Relaxed structures: C2/m Ga2O3(100) on R-3m CuCrO2(1-102)

1 cell of Ga2O3(100) on 1 of CuCrO2(1-102), with [010] along [11-20]; the film is strained by +2.7% and −2.3% in the plane and −0.1% along its normal. The learned potential PET-MAD placed the film on the substrate, for up to three pairs of terminations. DFT then relaxed up to 6 Å on each side of the interface, with the rest of the substrate held and the rest of the film rigid, and the same atoms of each slab alone.

The interface (8 Cr, 8 Cu, 16 Ga and 40 O atoms), relaxed in r2SCAN+rVV10:
72
Lattice="2.9692 0 0 0 5.962 0 0 0 56" pbc="T T F"
O 0.002 3.904 7.201
Cr 1.486 2.896 7.789
Cu 0.001 5.671 7.771
O 2.968 1.534 8.164
O 1.485 3.154 9.706
Cr 2.968 1.928 10.147
Cu 1.486 4.929 10.199
O 1.484 0.74 10.68
O 0 2.414 12.091
Cr 1.485 1.199 12.606
Cu 0 4.18 12.606
O 0 5.946 13.121
O 1.485 1.718 14.523
Cr 0 0.502 15.038
Cu 1.485 3.484 15.038
O 1.485 5.25 15.553
O 0 1.021 16.955
Cu 0 2.787 17.47
Cr 1.485 5.768 17.47
O 0 4.553 17.984
O 1.485 0.324 19.387
Cu 1.485 2.09 19.901
Cr 0 5.071 19.901
O 1.485 3.856 20.413
O 0 5.571 21.818
Cu 0 1.375 22.34
Cr 1.484 4.356 22.334
O 2.969 3.152 22.842
O 1.484 4.828 24.273
Cu 1.484 0.669 24.528
Cr 2.969 3.609 24.767
O 1.484 2.394 25.154
O 2.969 3.765 26.834
O 2.968 1.033 27.077
Ga 1.484 2.287 27.106
Ga 2.968 5.328 27.86
O 1.484 5.283 28.926
O 1.484 2.457 29.02
Ga 2.968 2.388 30.089
Ga 1.484 5.454 30.841
O 2.968 0.74 30.916
O 2.968 4.019 31.022
O 1.483 5.254 32.831
O 1.484 2.551 32.92
Ga 2.968 3.799 33.003
Ga 1.482 0.913 33.778
O 2.967 0.866 34.849
O 2.968 3.939 34.928
Ga 1.483 3.894 36
Ga 2.966 1.008 36.774
O 1.482 2.255 36.858
O 1.482 5.516 36.945
O 2.967 0.789 38.764
O 2.968 4.048 38.854
Ga 1.484 5.296 38.936
Ga 2.967 2.41 39.711
O 1.482 2.363 40.782
O 1.483 5.436 40.861
Ga 2.968 5.391 41.933
Ga 1.482 2.505 42.707
O 2.966 3.751 42.791
O 2.967 1.051 42.879
O 1.479 2.283 44.689
O 1.48 5.594 44.761
Ga 2.964 0.864 44.901
Ga 1.481 3.941 45.554
O 2.965 3.901 46.601
O 2.967 0.973 46.849
Ga 1.483 0.963 47.94
Ga 2.966 3.932 48.492
O 1.483 2.654 48.782
O 1.481 5.219 48.752

The strained slab of C2/m Ga2O3(100) alone (16 Ga and 24 O atoms), relaxed in r2SCAN+rVV10:
40
Lattice="2.9692 0 0 0 5.962 0 0 0 35.84" pbc="T T F"
O 2.967 1.092 7.034
O 2.967 3.656 7.012
Ga 1.482 2.377 7.288
Ga 2.967 5.35 7.844
O 1.482 5.338 8.935
O 1.482 2.405 9.176
Ga 2.967 2.366 10.224
Ga 1.482 5.444 10.881
O 2.967 0.714 11.016
O 2.967 4.027 11.082
O 1.482 5.257 12.893
O 1.483 2.554 12.982
Ga 2.968 3.802 13.065
Ga 1.482 0.916 13.84
O 2.966 0.869 14.911
O 2.967 3.942 14.99
Ga 1.483 3.897 16.062
Ga 2.966 1.01 16.836
O 1.481 2.257 16.92
O 1.482 5.519 17.007
O 2.967 0.791 18.826
O 2.968 4.051 18.915
Ga 1.483 5.298 18.998
Ga 2.966 2.412 19.773
O 1.482 2.365 20.844
O 1.483 5.438 20.923
Ga 2.967 5.393 21.995
Ga 1.481 2.507 22.769
O 2.966 1.053 22.94
O 2.966 3.754 22.853
O 1.479 2.286 24.751
O 1.479 5.597 24.822
Ga 2.964 0.866 24.963
Ga 1.48 3.944 25.615
O 2.965 3.903 26.663
O 2.967 0.975 26.91
Ga 1.482 0.965 28.002
Ga 2.965 3.935 28.554
O 1.483 2.657 28.844
O 1.481 5.221 28.814
